Relaxed structures from a DFT study of Al on Zn's site next to a vacancy of O in InGaZnO4 (P2/m)

They can include metastable forms and reference structures, such as a clean host or a free molecule. Learned potentials proposed many of the starting structures, and made any amorphous part.

A periodic cell (AlGa24In24O95Zn23, charge +1), relaxed in HSE06:
167
Lattice="-6.6269 -7.6318 8.5523 -6.6422 7.5823 -8.6074 -3.3892 -9.5682 -8.6349" pbc="T T T"
Ga -8.505 -2.822 -14.641
O -13.33 -5.785 -12.837
O -6.73 -5.758 -12.801
O -9.998 -5.765 -12.693
O -11.61 -2.894 -12.683
O -8.395 -2.897 -12.735
O -10.004 -0.107 -12.729
O -8.314 2.8 -12.655
In -11.674 -4.837 -11.693
In -8.364 -4.829 -11.65
In -6.688 -1.951 -11.632
In -8.333 0.896 -11.624
In -10.012 -1.973 -11.547
O -11.708 -6.76 -10.705
O -6.711 -3.88 -10.66
O -8.363 -6.737 -10.559
O -8.345 -1.012 -10.618
O -10.022 -3.899 -10.53
Zn -11.686 -6.746 -8.718
Zn -5.021 -6.747 -8.68
Zn -6.675 -3.882 -8.668
Ga -13.414 -9.611 -8.646
Ga -6.687 -9.567 -8.612
Ga -8.373 -6.737 -8.613
Ga -10.027 -3.896 -8.583
Zn -8.325 -1.009 -8.631
Ga -5.027 -1.003 -8.588
Ga -6.669 1.853 -8.586
Ga -8.284 4.732 -8.586
O -13.408 -7.736 -8.456
O -6.75 -7.697 -8.425
O -8.404 -4.86 -8.407
O -10.061 -2.005 -8.416
O -6.701 3.737 -8.388
O -9.977 -7.654 -8.317
O -11.635 -4.815 -8.307
O -4.965 -4.82 -8.299
O -6.614 -1.944 -8.283
O -8.269 0.942 -8.277
O -13.483 -9.661 -6.551
O -6.666 -9.629 -6.51
O -15.116 -6.843 -6.548
O -8.378 -6.77 -6.46
O -10.044 -3.911 -6.463
O -11.69 -1.044 -6.456
O -8.327 4.784 -6.471
O -9.953 -9.564 -6.386
O -11.626 -6.719 -6.357
O -4.895 -6.741 -6.381
O -13.276 -3.865 -6.358
O -3.398 -3.885 -6.438
O -5.048 -1.007 -6.428
O -6.693 1.866 -6.416
O -4.942 4.867 -6.351
O -6.589 -3.845 -6.335
O -8.25 -0.965 -6.345
O -9.897 1.92 -6.342
Ga -8.315 -10.515 -6.182
Ga -9.995 -7.677 -6.171
Ga -11.655 -4.83 -6.161
Zn -11.715 -10.528 -6.115
Zn -13.358 -7.708 -6.11
Zn -6.655 -7.674 -6.075
Zn -8.322 -4.825 -6.071
Ga -4.976 -4.838 -6.135
Zn -9.971 -1.966 -6.08
Ga -6.635 -1.953 -6.131
Zn -3.351 -1.945 -6.058
Ga -8.289 0.927 -6.132
Zn -4.9 -10.434 -6.039
Ga -3.356 -7.83 -6.028
Zn -4.989 0.93 -6.034
Zn -6.631 3.811 -6.045
O -8.33 -10.511 -4.241
O -10.001 -7.676 -4.227
O -11.65 -4.818 -4.216
O -5.004 -4.83 -4.193
O -13.293 -1.962 -4.224
O -6.657 -1.948 -4.188
O -8.312 0.907 -4.187
O -9.995 -13.347 -4.134
O -11.664 -10.507 -4.128
O -13.314 -7.679 -4.121
O -6.643 -7.65 -4.09
O -8.304 -4.798 -4.085
O -9.932 -1.954 -4.097
O -3.337 -1.935 -4.063
O -11.609 0.911 -4.097
O -4.955 0.931 -4.039
In -11.675 -12.432 -3.126
In -8.348 -12.422 -3.112
In -10.001 -9.575 -3.12
In -6.681 -9.562 -3.089
In -11.651 -6.726 -3.115
In -8.332 -6.715 -3.096
In -13.294 -3.87 -3.098
In -9.977 -3.864 -3.08
In -6.66 -3.852 -3.082
In -3.345 -3.842 -3.054
In -11.605 -1.018 -3.147
In -8.306 -0.996 -3.065
In -9.96 1.864 -3.08
In -6.641 1.873 -3.063
In -5.019 -6.701 -3.038
In -4.994 -0.985 -3.047
In -3.321 1.894 -3.039
O -11.68 -14.365 -2.129
O -6.708 -11.48 -2.095
O -8.359 -8.629 -2.098
O -10.008 -5.779 -2.092
O -11.655 -2.899 -2.092
O -5.018 -2.907 -2.062
O -6.667 -0.047 -2.053
O -8.375 -14.348 -1.999
O -10.001 -11.474 -1.999
O -11.646 -8.623 -1.984
O -13.291 -5.77 -1.979
O -3.371 -5.745 -2.039
O -8.311 -2.898 -1.954
O -9.989 -0.052 -1.96
O -5.042 -8.601 -1.918
O -6.67 -5.75 -1.948
O -1.665 -2.832 -1.917
O -3.282 -0.033 -1.914
Zn -6.701 -11.488 -0.102
Zn -8.338 -8.611 -0.114
Zn -9.987 -5.744 -0.105
Zn -3.334 -5.714 -0.052
Zn -11.641 -2.87 -0.094
Zn -4.985 -2.874 -0.077
Zn -6.646 -0.028 -0.064
Ga -8.393 -14.39 -0.045
Ga -10.01 -11.499 -0.049
Ga -5.036 -8.609 0.025
Ga -6.677 -5.746 -0.007
Ga -8.331 -2.891 -0.012
O -9.964 -15.502 0.118
O -8.419 -12.508 0.149
O -10.045 -9.617 0.165
O -11.692 -6.753 0.17
O -5.061 -6.716 0.211
O -6.712 -3.86 0.196
O -8.402 -1.004 0.188
O -1.508 -0.87 0.192
O -11.778 -0.848 0.158
O -6.641 -9.543 0.308
O -8.279 -6.672 0.296
O -9.946 -3.794 0.282
O -3.25 -3.755 0.314
O -4.898 -0.928 0.305
O -8.353 -2.896 2.137
O -6.698 -5.752 2.155
O -9.912 -5.683 2.245
O -8.266 -8.563 2.265
O -4.904 -2.827 2.254
Ga -6.659 -9.555 2.427
Ga -8.304 -6.674 2.427
Ga -9.965 -3.791 2.443
Zn -8.346 -12.471 2.512
Zn -4.981 -6.669 2.513
Zn -6.636 -3.805 2.511
Ga -3.28 -3.771 2.461
O -8.298 -6.688 4.385
In -8.32 -8.607 5.432
In -6.635 -5.699 5.454
O -6.665 -7.651 6.508
Al -6.632 -7.632 8.263

A periodic cell (AlGa24In24O95Zn23, charge +3), relaxed in HSE06:
167
Lattice="-6.6269 -7.6318 8.5523 -6.6422 7.5823 -8.6074 -3.3892 -9.5682 -8.6349" pbc="T T T"
Al -10.007 -1.973 -16.836
O -9.926 -1.924 -15.019
Ga -8.324 -2.938 -14.484
O -13.325 -5.775 -12.841
O -6.742 -5.74 -12.793
O -9.995 -5.746 -12.67
O -8.401 -2.893 -12.66
O -10.006 -0.114 -12.662
O -11.601 -2.892 -12.606
O -8.319 2.786 -12.642
In -11.676 -4.846 -11.645
In -8.368 -4.844 -11.581
In -6.682 -1.926 -11.56
In -8.32 0.904 -11.562
In -10.021 -1.978 -11.449
O -11.71 -6.767 -10.692
O -6.716 -3.868 -10.637
O -8.353 -1.003 -10.57
O -8.361 -6.756 -10.545
O -10.028 -3.909 -10.483
Ga -6.673 -9.572 -8.653
Zn -11.701 -6.747 -8.702
Zn -5.022 -6.741 -8.726
Ga -8.371 -6.751 -8.599
Zn -6.678 -3.882 -8.647
Zn -8.326 -0.999 -8.585
Ga -5.022 -0.991 -8.567
Ga -6.662 1.866 -8.559
Ga -8.28 4.737 -8.618
O -13.435 -7.748 -8.49
Ga -10.038 -3.91 -8.541
O -6.733 -7.707 -8.449
O -8.405 -4.871 -8.399
O -10.079 -2.004 -8.382
O -6.697 3.756 -8.405
O -9.987 -7.652 -8.309
O -11.668 -4.811 -8.277
O -4.962 -4.827 -8.301
O -6.609 -1.94 -8.285
O -8.275 0.964 -8.253
O -13.495 -9.658 -6.57
O -15.117 -6.84 -6.559
O -6.671 -9.626 -6.531
O -8.374 -6.787 -6.467
O -10.046 -3.932 -6.46
O -8.325 4.767 -6.479
O -9.959 -9.568 -6.405
O -11.647 -6.727 -6.358
O -4.905 -6.737 -6.394
O -3.396 -3.906 -6.442
O -11.687 -1.038 -6.385
O -8.245 -0.958 -6.351
O -5.056 -0.999 -6.436
O -6.69 1.878 -6.411
O -4.935 4.851 -6.356
O -13.278 -3.832 -6.28
O -6.594 -3.841 -6.344
O -9.931 1.904 -6.292
Ga -8.324 -10.507 -6.205
Ga -10.006 -7.678 -6.186
Ga -11.666 -4.835 -6.15
Zn -11.704 -10.516 -6.126
Zn -13.361 -7.708 -6.094
Zn -6.667 -7.683 -6.072
Zn -8.317 -4.838 -6.082
Ga -4.99 -4.822 -6.145
Zn -9.951 -1.982 -6.11
Zn -3.371 -1.962 -6.106
Ga -6.635 -1.95 -6.137
Ga -8.291 0.934 -6.132
Zn -4.986 0.931 -6.027
Zn -6.639 3.804 -6.017
Zn -5.084 -10.545 -5.9
Ga -3.361 -7.614 -5.88
O -8.317 -10.479 -4.257
O -10.002 -13.244 -4.176
O -10.006 -7.675 -4.242
O -5.013 -4.861 -4.197
O -11.651 -4.827 -4.207
O -6.653 -1.961 -4.195
O -8.316 0.912 -4.192
O -11.694 -10.466 -4.133
O -13.336 -7.683 -4.101
O -6.623 -7.661 -4.088
O -8.285 -4.821 -4.099
O -9.866 -2.004 -4.129
O -3.421 -1.993 -4.106
O -13.278 -1.884 -4.107
O -11.721 0.845 -3.96
O -4.952 0.927 -4.033
In -11.482 -1.097 -3.18
In -1.809 -1.049 -3.227
In -11.695 -12.378 -3.142
In -8.335 -12.367 -3.138
In -10.006 -9.562 -3.133
In -6.685 -9.551 -3.059
In -11.651 -6.73 -3.114
In -8.332 -6.729 -3.121
In -13.293 -3.884 -3.084
In -9.947 -3.906 -3.092
In -6.662 -3.864 -3.085
In -3.374 -3.878 -3.062
In -8.271 -1.008 -3.08
In -9.954 1.873 -3.09
In -6.641 1.874 -3.061
In -5.04 -6.702 -2.989
In -5.02 -0.997 -3.047
In -3.327 1.899 -3.041
O -11.68 -14.326 -2.169
O -8.365 -14.299 -2.063
O -6.713 -11.464 -2.077
O -8.365 -8.622 -2.097
O -9.992 -5.802 -2.093
O -11.624 -2.922 -2.115
O -5.028 -2.924 -2.057
O -6.665 -0.045 -2.053
O -10.004 -11.451 -2.004
O -11.631 -8.608 -1.963
O -13.281 -5.768 -1.956
O -3.383 -5.754 -2.015
O -1.679 -2.822 -1.953
O -9.951 -0.057 -2.019
O -3.266 -0.055 -1.955
O -5.058 -8.594 -1.874
O -6.689 -5.758 -1.935
O -8.309 -2.914 -1.95
O -9.959 -15.498 -0.12
Ga -8.398 -14.385 -0.116
Ga -10.01 -11.501 -0.059
Zn -6.714 -11.472 -0.093
Zn -8.341 -8.608 -0.132
Zn -9.972 -5.764 -0.115
Zn -11.629 -2.884 -0.12
Zn -4.981 -2.875 -0.078
O -11.769 -0.857 -0.085
Ga -10.03 -0.047 -0.077
Zn -6.652 -0.027 -0.068
Ga -6.682 -5.748 -0.01
Zn -3.348 -5.717 -0.032
Ga -8.342 -2.897 -0.013
O -8.417 -12.515 0.146
Ga -5.048 -8.602 0.062
O -1.488 -0.866 0.071
O -10.031 -9.614 0.196
O -11.679 -6.737 0.196
O -6.718 -3.873 0.227
O -8.42 -1.005 0.171
O -5.079 -6.713 0.251
O -9.949 -3.826 0.304
O -3.239 -3.759 0.315
O -4.888 -0.921 0.281
O -6.658 -9.527 0.363
O -8.265 -6.687 0.356
O -8.369 -2.877 2.131
O -4.893 -2.814 2.237
O -9.879 -5.707 2.332
O -6.693 -5.743 2.257
O -8.268 -8.566 2.398
Zn -8.335 -12.452 2.516
Ga -6.657 -9.536 2.457
Ga -8.279 -6.684 2.455
Ga -9.945 -3.82 2.45
Zn -6.637 -3.774 2.465
Ga -3.287 -3.783 2.453
Zn -4.999 -6.675 2.564
O -8.217 -6.725 4.504
In -6.64 -5.54 5.391

A periodic cell (AlGa24In24O95Zn23, charge +2, net moment 1 μB), relaxed in HSE06:
167
Lattice="-6.6269 -7.6318 8.5523 -6.6422 7.5823 -8.6074 -3.3892 -9.5682 -8.6349" pbc="T T T"
Al -10.011 -1.972 -16.873
O -9.934 -1.924 -15.033
Ga -8.33 -2.934 -14.511
O -13.318 -5.775 -12.846
O -6.743 -5.743 -12.803
O -9.995 -5.751 -12.679
O -8.4 -2.894 -12.68
O -10.007 -0.111 -12.676
O -8.317 2.781 -12.657
O -11.607 -2.891 -12.613
In -11.675 -4.846 -11.653
In -8.365 -4.844 -11.598
In -6.677 -1.937 -11.581
In -8.32 0.903 -11.578
In -10.02 -1.976 -11.465
O -11.706 -6.769 -10.697
O -6.709 -3.876 -10.647
O -8.345 -1.007 -10.588
O -8.361 -6.751 -10.548
O -10.021 -3.909 -10.499
Zn -11.689 -6.752 -8.711
Zn -5.03 -6.736 -8.716
Zn -6.675 -3.879 -8.655
Ga -6.683 -9.564 -8.637
Ga -8.372 -6.744 -8.602
Ga -10.029 -3.901 -8.553
Zn -8.327 -1.005 -8.598
Ga -5.019 -0.999 -8.574
Ga -6.663 1.858 -8.571
Ga -8.28 4.729 -8.607
O -13.421 -7.741 -8.455
O -6.741 -7.697 -8.415
O -8.401 -4.866 -8.4
O -10.066 -2.005 -8.412
O -6.695 3.745 -8.382
O -9.978 -7.657 -8.311
O -11.644 -4.82 -8.294
O -4.962 -4.819 -8.291
O -6.61 -1.939 -8.282
O -8.272 0.954 -8.268
O -13.478 -9.66 -6.554
O -6.682 -9.622 -6.513
O -15.112 -6.834 -6.549
O -8.382 -6.772 -6.457
O -10.046 -3.912 -6.46
O -8.327 4.763 -6.475
O -9.956 -9.564 -6.391
O -11.634 -6.725 -6.358
O -4.911 -6.723 -6.379
O -3.398 -3.884 -6.428
O -11.69 -1.038 -6.444
O -5.045 -1.009 -6.428
O -6.691 1.866 -6.417
O -4.935 4.846 -6.353
O -13.273 -3.855 -6.34
O -6.598 -3.837 -6.34
O -8.253 -0.964 -6.347
O -9.916 1.907 -6.32
Ga -8.329 -10.514 -6.192
Ga -10 -7.678 -6.174
Ga -11.658 -4.835 -6.162
Zn -11.695 -10.524 -6.122
Zn -13.353 -7.704 -6.102
Zn -6.675 -7.673 -6.064
Zn -8.323 -4.826 -6.073
Ga -4.989 -4.809 -6.138
Zn -9.972 -1.966 -6.074
Ga -6.635 -1.947 -6.135
Zn -3.348 -1.944 -6.057
Ga -8.291 0.929 -6.137
Zn -4.987 0.927 -6.037
Zn -6.638 3.794 -6.028
Zn -5.08 -10.54 -5.913
Ga -3.365 -7.616 -5.9
O -8.323 -10.496 -4.245
O -10.002 -7.677 -4.231
O -11.649 -4.829 -4.221
O -5.006 -4.839 -4.193
O -13.285 -1.951 -4.196
O -6.652 -1.952 -4.194
O -8.306 0.913 -4.198
O -9.998 -13.333 -4.142
O -11.679 -10.488 -4.13
O -13.328 -7.685 -4.11
O -6.63 -7.653 -4.08
O -8.295 -4.804 -4.091
O -9.931 -1.957 -4.097
O -3.332 -1.934 -4.062
O -11.656 0.886 -4.041
O -4.959 0.933 -4.045
In -11.682 -12.411 -3.145
In -8.343 -12.401 -3.136
In -10.002 -9.57 -3.12
In -6.689 -9.553 -3.051
In -11.648 -6.728 -3.117
In -8.333 -6.716 -3.1
In -13.294 -3.882 -3.109
In -9.966 -3.876 -3.096
In -6.661 -3.851 -3.08
In -3.35 -3.848 -3.068
In -11.581 -1.041 -3.115
In -8.292 -0.999 -3.083
In -4.994 -0.987 -3.055
In -1.699 -0.984 -3.108
In -9.95 1.872 -3.105
In -6.64 1.871 -3.064
In -3.328 1.897 -3.057
In -5.036 -6.691 -2.991
O -11.698 -14.342 -2.151
O -6.716 -11.478 -2.082
O -8.366 -8.621 -2.09
O -10.004 -5.782 -2.097
O -11.647 -2.926 -2.107
O -5.017 -2.91 -2.067
O -6.662 -0.049 -2.06
O -8.348 -14.318 -2.037
O -10.004 -11.469 -2.006
O -11.636 -8.613 -1.972
O -13.282 -5.768 -1.966
O -3.373 -5.741 -2.029
O -8.313 -2.899 -1.957
O -9.953 -0.037 -1.996
O -5.051 -8.591 -1.89
O -6.684 -5.744 -1.937
O -1.665 -2.846 -1.93
O -3.285 -0.026 -1.928
O -9.96 -15.474 -0.063
Ga -8.389 -14.382 -0.101
Ga -10.011 -11.497 -0.06
Zn -6.705 -11.484 -0.094
Zn -8.34 -8.608 -0.107
Zn -9.981 -5.75 -0.116
Zn -11.634 -2.885 -0.123
Zn -4.983 -2.872 -0.085
Ga -10.017 -0.04 -0.065
Zn -6.644 -0.028 -0.077
Ga -6.68 -5.741 0.004
Zn -3.342 -5.713 -0.044
Ga -8.332 -2.89 -0.019
O -11.747 -0.862 -0.024
Ga -5.041 -8.602 0.053
O -1.506 -0.872 0.103
O -8.423 -12.511 0.153
O -10.04 -9.619 0.173
O -11.685 -6.747 0.184
O -5.066 -6.71 0.217
O -6.713 -3.855 0.205
O -8.407 -1.002 0.183
O -6.646 -9.541 0.323
O -8.278 -6.672 0.313
O -9.943 -3.805 0.294
O -3.248 -3.755 0.319
O -4.893 -0.925 0.299
O -8.355 -2.888 2.141
O -6.695 -5.75 2.17
O -8.262 -8.563 2.288
O -9.9 -5.697 2.275
O -4.904 -2.822 2.255
Ga -6.658 -9.549 2.434
Ga -8.293 -6.68 2.432
Ga -9.946 -3.816 2.439
Zn -8.336 -12.447 2.505
Zn -4.995 -6.673 2.54
Zn -6.636 -3.799 2.502
Ga -3.29 -3.785 2.451
O -8.275 -6.693 4.418
In -6.642 -5.653 5.471

A periodic cell (AlGa24In24O95Zn23, charge +1), relaxed in HSE06:
167
Lattice="-6.6269 -7.6318 8.5523 -6.6422 7.5823 -8.6074 -3.3892 -9.5682 -8.6349" pbc="T T T"
Al -10.018 -1.974 -16.907
O -9.943 -1.928 -15.044
Ga -8.337 -2.935 -14.539
O -13.312 -5.777 -12.849
O -6.747 -5.748 -12.815
O -9.997 -5.758 -12.688
O -8.401 -2.898 -12.699
O -10.009 -0.113 -12.691
O -8.318 2.774 -12.669
O -11.613 -2.895 -12.621
In -11.677 -4.851 -11.661
In -8.362 -4.849 -11.616
In -6.673 -1.95 -11.601
In -8.321 0.901 -11.592
In -10.019 -1.978 -11.481
O -11.704 -6.775 -10.702
O -6.707 -3.885 -10.656
O -8.363 -6.751 -10.551
O -8.34 -1.013 -10.605
O -10.015 -3.913 -10.515
Zn -11.681 -6.76 -8.718
Zn -5.039 -6.731 -8.711
Zn -6.674 -3.879 -8.664
Ga -6.696 -9.561 -8.623
Ga -8.373 -6.741 -8.608
Ga -10.022 -3.896 -8.565
Zn -8.328 -1.013 -8.611
Ga -5.017 -1.009 -8.581
Ga -6.665 1.848 -8.585
Ga -8.281 4.717 -8.6
O -13.412 -7.74 -8.427
O -6.749 -7.692 -8.384
O -8.399 -4.864 -8.402
O -10.059 -2.008 -8.445
O -6.695 3.731 -8.362
O -9.971 -7.665 -8.312
O -11.624 -4.831 -8.311
O -4.963 -4.813 -8.281
O -6.611 -1.941 -8.281
O -8.27 0.94 -8.284
O -13.465 -9.666 -6.543
O -6.695 -9.623 -6.499
O -15.108 -6.832 -6.542
O -10.048 -3.895 -6.463
O -11.691 -1.042 -6.487
O -8.331 4.755 -6.473
O -9.956 -9.565 -6.378
O -8.392 -6.761 -6.448
O -11.623 -6.728 -6.361
O -4.918 -6.711 -6.368
O -13.27 -3.882 -6.396
O -3.398 -3.863 -6.418
O -5.033 -1.022 -6.422
O -6.692 1.849 -6.423
O -4.937 4.838 -6.354
O -6.602 -3.836 -6.335
O -8.261 -0.974 -6.345
O -9.901 1.907 -6.349
Ga -8.336 -10.526 -6.181
Ga -9.998 -7.681 -6.164
Ga -11.652 -4.838 -6.171
Zn -11.688 -10.538 -6.119
Zn -13.347 -7.705 -6.109
Zn -6.682 -7.668 -6.062
Zn -8.33 -4.816 -6.066
Ga -4.986 -4.797 -6.132
Ga -6.635 -1.946 -6.13
Ga -8.292 0.92 -6.14
Zn -9.992 -1.954 -6.033
Zn -3.326 -1.928 -5.995
Zn -4.988 0.918 -6.043
Zn -6.64 3.78 -6.038
Zn -5.078 -10.54 -5.927
Ga -3.368 -7.621 -5.923
O -13.287 -2.018 -4.266
O -8.33 -10.517 -4.235
O -10 -7.683 -4.223
O -11.647 -4.836 -4.235
O -4.999 -4.822 -4.19
O -6.651 -1.944 -4.193
O -8.297 0.909 -4.203
O -9.996 -13.414 -4.106
O -11.668 -10.514 -4.128
O -13.322 -7.69 -4.118
O -6.637 -7.651 -4.079
O -8.305 -4.79 -4.085
O -9.985 -1.92 -4.064
O -11.595 0.918 -4.103
O -4.967 0.934 -4.054
O -3.254 -1.886 -4.011
In -11.671 -12.448 -3.147
In -8.353 -12.44 -3.13
In -10 -9.582 -3.111
In -11.648 -6.728 -3.119
In -8.337 -6.708 -3.09
In -13.296 -3.879 -3.133
In -9.985 -3.851 -3.095
In -6.66 -3.841 -3.079
In -3.325 -3.819 -3.063
In -8.312 -0.994 -3.083
In -4.966 -0.981 -3.053
In -9.951 1.864 -3.115
In -6.639 1.864 -3.066
In -3.326 1.889 -3.072
In -6.694 -9.561 -3.049
In -5.033 -6.683 -3
In -11.688 -0.985 -3.049
O -11.716 -14.355 -2.134
O -6.72 -11.494 -2.086
O -8.367 -8.623 -2.09
O -10.012 -5.771 -2.099
O -11.664 -2.935 -2.1
O -5.011 -2.904 -2.071
O -6.661 -0.056 -2.063
O -8.336 -14.34 -2.014
O -10.005 -11.486 -2.007
O -11.643 -8.622 -1.982
O -13.283 -5.771 -1.978
O -3.367 -5.734 -2.04
O -8.314 -2.89 -1.962
O -9.954 -0.028 -1.974
O -5.048 -8.59 -1.907
O -6.68 -5.737 -1.947
O -1.653 -2.871 -1.909
O -3.306 -0.006 -1.902
Ga -8.383 -14.383 -0.09
Ga -10.012 -11.494 -0.06
Zn -6.699 -11.498 -0.094
Zn -8.34 -8.612 -0.094
Zn -9.989 -5.742 -0.114
Zn -3.338 -5.714 -0.052
Zn -11.64 -2.89 -0.127
Zn -4.989 -2.875 -0.088
Ga -10.008 -0.04 -0.055
Zn -6.64 -0.034 -0.084
O -9.965 -15.457 -0.01
Ga -5.036 -8.606 0.042
Ga -6.68 -5.74 0.003
Ga -8.324 -2.89 -0.025
O -11.735 -0.868 0.027
O -10.046 -9.625 0.145
O -1.524 -0.88 0.131
O -8.431 -12.511 0.157
O -11.691 -6.761 0.169
O -5.06 -6.711 0.192
O -6.711 -3.851 0.185
O -8.396 -1.005 0.197
O -6.638 -9.553 0.291
O -8.285 -6.666 0.279
O -9.938 -3.788 0.284
O -3.258 -3.755 0.321
O -4.901 -0.934 0.317
O -6.698 -5.759 2.122
O -8.343 -2.906 2.149
O -8.26 -8.564 2.217
O -9.924 -5.691 2.216
O -4.916 -2.836 2.27
Ga -6.659 -9.565 2.416
Ga -8.308 -6.678 2.416
Ga -9.947 -3.818 2.43
Zn -8.339 -12.444 2.498
Zn -4.992 -6.676 2.524
Zn -6.637 -3.832 2.546
Ga -3.294 -3.792 2.45
O -8.334 -6.661 4.348
In -6.647 -5.786 5.547
In -8.198 -8.542 5.562

A periodic cell (AlGa24In24O95Zn23, charge +2, net moment 1 μB), relaxed in HSE06:
167
Lattice="-6.6269 -7.6318 8.5523 -6.6422 7.5823 -8.6074 -3.3892 -9.5682 -8.6349" pbc="T T T"
O -13.347 -5.805 -12.826
O -6.71 -5.778 -12.789
O -8.407 -2.905 -12.83
O -10.013 -0.111 -12.832
O -10.001 -5.777 -12.697
O -11.614 -2.903 -12.736
O -8.311 2.822 -12.652
In -11.676 -4.847 -11.698
In -8.367 -4.842 -11.66
In -6.682 -1.942 -11.655
In -8.325 0.903 -11.65
In -10.017 -1.975 -11.621
O -11.713 -6.763 -10.699
O -6.733 -3.865 -10.691
O -8.365 -1.018 -10.679
O -8.364 -6.74 -10.559
O -10.021 -3.883 -10.572
Zn -11.677 -6.729 -8.714
Zn -5.056 -6.705 -8.671
Zn -6.694 -3.851 -8.692
Zn -8.337 -1.006 -8.675
Ga -13.38 -9.605 -8.629
Ga -6.711 -9.561 -8.602
Ga -15.01 -6.773 -8.638
Ga -8.386 -6.722 -8.615
Ga -10.029 -3.877 -8.611
Ga -5.029 -0.997 -8.601
Ga -6.672 1.832 -8.591
Ga -8.293 4.694 -8.574
O -13.403 -7.731 -8.428
O -6.762 -7.689 -8.413
O -8.412 -4.842 -8.434
O -10.061 -1.994 -8.445
O -6.701 3.716 -8.37
O -9.98 -7.655 -8.319
O -11.633 -4.796 -8.328
O -4.975 -4.772 -8.323
O -6.627 -1.918 -8.31
O -8.278 0.933 -8.297
O -15.062 -6.75 -6.55
O -13.394 -9.65 -6.548
O -6.727 -9.604 -6.512
O -8.396 -6.739 -6.474
O -10.046 -3.889 -6.474
O -11.683 -1.041 -6.454
O -8.348 4.701 -6.467
O -9.953 -9.552 -6.393
O -11.617 -6.689 -6.365
O -4.962 -6.643 -6.408
O -3.402 -3.859 -6.446
O -13.256 -3.834 -6.356
O -5.052 -1.014 -6.434
O -6.699 1.826 -6.411
O -4.899 4.755 -6.355
O -6.618 -3.808 -6.349
O -8.265 -0.966 -6.341
O -9.911 1.886 -6.334
Ga -8.348 -10.529 -6.183
Ga -9.999 -7.662 -6.178
Ga -11.644 -4.806 -6.158
Ga -14.922 -10.607 -6.146
Zn -11.654 -10.554 -6.108
Zn -13.33 -7.683 -6.115
Zn -6.692 -7.648 -6.085
Ga -3.376 -7.566 -6.096
Zn -8.337 -4.8 -6.073
Ga -5.007 -4.754 -6.139
Zn -9.975 -1.958 -6.067
Ga -6.65 -1.928 -6.129
Ga -8.301 0.91 -6.121
Zn -5.098 -10.557 -6.048
Zn -3.349 -1.923 -6.047
Zn -4.987 0.913 -6.024
Zn -6.635 3.757 -6.04
O -8.336 -10.518 -4.247
O -10.003 -7.671 -4.239
O -11.649 -4.8 -4.211
O -5.005 -4.809 -4.203
O -13.287 -1.948 -4.196
O -6.657 -1.939 -4.186
O -8.326 0.9 -4.17
O -9.994 -13.362 -4.118
O -11.66 -10.515 -4.129
O -13.31 -7.67 -4.137
O -6.644 -7.646 -4.113
O -8.306 -4.791 -4.092
O -9.941 -1.946 -4.079
O -3.325 -1.925 -4.05
O -11.615 0.905 -4.065
O -4.948 0.927 -4.028
In -11.672 -12.434 -3.117
In -8.353 -12.422 -3.107
In -10.001 -9.568 -3.125
In -6.686 -9.557 -3.107
In -11.647 -6.718 -3.121
In -8.334 -6.708 -3.11
In -5.03 -6.696 -3.062
In -13.289 -3.863 -3.082
In -9.975 -3.86 -3.075
In -6.663 -3.847 -3.086
In -3.347 -3.836 -3.053
In -11.61 -1.017 -3.12
In -8.307 -1 -3.056
In -1.683 -0.974 -3.086
In -9.966 1.857 -3.058
In -6.642 1.864 -3.057
In -4.993 -0.989 -3.043
In -3.316 1.885 -3.022
O -11.671 -14.369 -2.098
O -6.699 -11.473 -2.117
O -8.355 -8.623 -2.116
O -10.006 -5.778 -2.1
O -3.371 -5.767 -2.076
O -11.653 -2.892 -2.058
O -5.018 -2.91 -2.065
O -8.393 -14.36 -1.959
O -10 -11.467 -2.009
O -11.651 -8.616 -2
O -5.029 -8.604 -1.968
O -13.293 -5.771 -1.985
O -6.671 -5.752 -1.966
O -8.308 -2.901 -1.956
O -6.668 -0.05 -2.05
O -1.661 -2.827 -1.892
O -10.01 -0.062 -1.917
O -3.27 -0.036 -1.889
Ga -10.011 -11.472 -0.064
Zn -6.691 -11.464 -0.121
Zn -8.33 -8.609 -0.131
Zn -9.973 -5.769 -0.117
Zn -3.34 -5.737 -0.079
Zn -11.626 -2.928 -0.082
Zn -4.988 -2.889 -0.083
Zn -6.644 -0.029 -0.068
Ga -5.031 -8.607 -0.011
Ga -6.673 -5.758 -0.023
Ga -8.316 -2.91 -0.02
O -8.415 -12.472 0.132
O -10.042 -9.596 0.149
O -11.688 -6.751 0.165
O -5.06 -6.726 0.182
O -6.705 -3.879 0.194
O -8.387 -1.026 0.187
O -9.967 -15.516 0.301
O -6.631 -9.529 0.287
O -8.267 -6.681 0.295
O -9.918 -3.826 0.282
O -3.265 -3.787 0.304
O -11.792 -0.856 0.34
O -4.908 -0.946 0.305
O -1.511 -0.882 0.293
O -8.336 -2.917 2.146
O -6.686 -5.771 2.166
O -8.253 -8.573 2.275
O -9.894 -5.732 2.263
O -4.908 -2.84 2.258
Ga -6.643 -9.538 2.439
Ga -8.281 -6.697 2.441
Zn -8.326 -12.381 2.519
Zn -4.984 -6.688 2.535
Ga -9.911 -3.863 2.455
Zn -6.626 -3.832 2.523
Ga -3.312 -3.823 2.47
O -8.28 -6.7 4.415
In -6.636 -5.707 5.478
O -6.649 -7.643 6.604
Al -6.639 -7.64 8.356
